Relaxed point defects in BaHg (Pm-3m)

Each is one defect in a periodic cell, named by the atoms that it adds and removes. Nearby atoms may have rearranged, and its site needn't be the most stable one. Unless it was free, the lattice is the bulk crystal's, which may come from another functional.

One Ba vacancy (Ba26Hg27), relaxed in r2SCAN:
53
Lattice="0 0 -12.4941 0 -12.4941 0 -12.4941 0 0" pbc="T T T"
Hg -6.247 -10.46 -10.46
Hg -10.46 -6.247 -10.46
Hg -2.035 -6.247 -10.46
Hg -6.247 -2.035 -10.46
Hg -6.247 -6.247 -10.389
Hg -10.324 -10.324 -10.324
Hg -2.171 -10.324 -10.324
Hg -10.324 -2.171 -10.324
Hg -2.171 -2.171 -10.324
Ba 0 0 -8.503
Ba -8.319 -8.319 -8.319
Ba -4.175 -8.319 -8.319
Ba 0 -8.307 -8.307
Ba -8.319 -4.175 -8.319
Ba -4.175 -4.175 -8.319
Ba 0 -4.187 -8.307
Ba -8.307 0 -8.307
Ba -4.187 0 -8.307
Hg -10.46 -10.46 -6.247
Hg -2.035 -10.46 -6.247
Hg -6.247 -10.389 -6.247
Hg -10.389 -6.247 -6.247
Hg -6.247 -6.247 -6.247
Hg -2.105 -6.247 -6.247
Hg -6.247 -2.105 -6.247
Hg -10.46 -2.035 -6.247
Hg -2.035 -2.035 -6.247
Ba -8.319 -8.319 -4.175
Ba -4.175 -8.319 -4.175
Ba 0 -8.307 -4.187
Ba -8.319 -4.175 -4.175
Ba -4.175 -4.175 -4.175
Ba 0 -4.187 -4.187
Ba -8.307 0 -4.187
Ba -4.187 0 -4.187
Ba 0 0 -3.991
Hg -10.324 -10.324 -2.171
Hg -2.171 -10.324 -2.171
Hg -10.324 -2.171 -2.171
Hg -2.171 -2.171 -2.171
Hg -6.247 -6.247 -2.105
Hg -6.247 -10.46 -2.035
Hg -10.46 -6.247 -2.035
Hg -2.035 -6.247 -2.035
Hg -6.247 -2.035 -2.035
Ba 0 -8.503 0
Ba -8.307 -8.307 0
Ba -4.187 -8.307 0
Ba -8.307 -4.187 0
Ba -4.187 -4.187 0
Ba 0 -3.991 0
Ba -8.503 0 0
Ba -3.991 0 0

One Hg vacancy (Ba27Hg26), relaxed in r2SCAN:
53
Lattice="0 0 -12.4941 0 -12.4941 0 -12.4941 0 0" pbc="T T T"
Hg -6.252 -10.412 -10.412
Hg -2.077 -10.412 -10.412
Hg -10.412 -6.252 -10.412
Hg -6.247 -6.247 -10.412
Hg -2.082 -6.247 -10.412
Hg -10.412 -2.077 -10.412
Hg -6.247 -2.082 -10.412
Hg -2.082 -2.082 -10.412
Ba -8.316 -8.316 -8.316
Ba -4.165 -8.33 -8.33
Ba -0.013 -8.316 -8.316
Ba -8.33 -4.165 -8.33
Ba -4.165 -4.165 -8.32
Ba 0 -4.165 -8.33
Ba -8.316 -0.013 -8.316
Ba -4.165 0 -8.33
Ba -0.013 -0.013 -8.316
Hg -10.412 -10.412 -6.252
Hg -6.254 -6.254 -6.254
Hg -2.076 -6.254 -6.254
Hg -6.254 -2.076 -6.254
Hg -2.076 -2.076 -6.254
Hg -6.247 -10.412 -6.247
Hg -2.082 -10.412 -6.247
Hg -10.412 -6.247 -6.247
Hg -10.412 -2.082 -6.247
Ba -8.33 -8.33 -4.165
Ba -4.165 -8.32 -4.165
Ba 0 -8.33 -4.165
Ba -8.32 -4.165 -4.165
Ba -4.165 -4.165 -4.165
Ba -0.01 -4.165 -4.165
Ba -8.33 0 -4.165
Ba -4.165 -0.01 -4.165
Ba 0 0 -4.165
Hg -10.412 -10.412 -2.077
Hg -6.247 -10.412 -2.082
Hg -2.082 -10.412 -2.082
Hg -6.254 -6.254 -2.076
Hg -2.076 -6.254 -2.076
Hg -10.412 -6.247 -2.082
Hg -10.412 -2.082 -2.082
Hg -6.254 -2.076 -2.076
Hg -2.076 -2.076 -2.076
Ba -8.316 -8.316 -0.013
Ba -4.165 -8.33 0
Ba -0.013 -8.316 -0.013
Ba -8.33 -4.165 0
Ba -4.165 -4.165 -0.01
Ba 0 -4.165 0
Ba -8.316 -0.013 -0.013
Ba -4.165 0 0
Ba -0.013 -0.013 -0.013
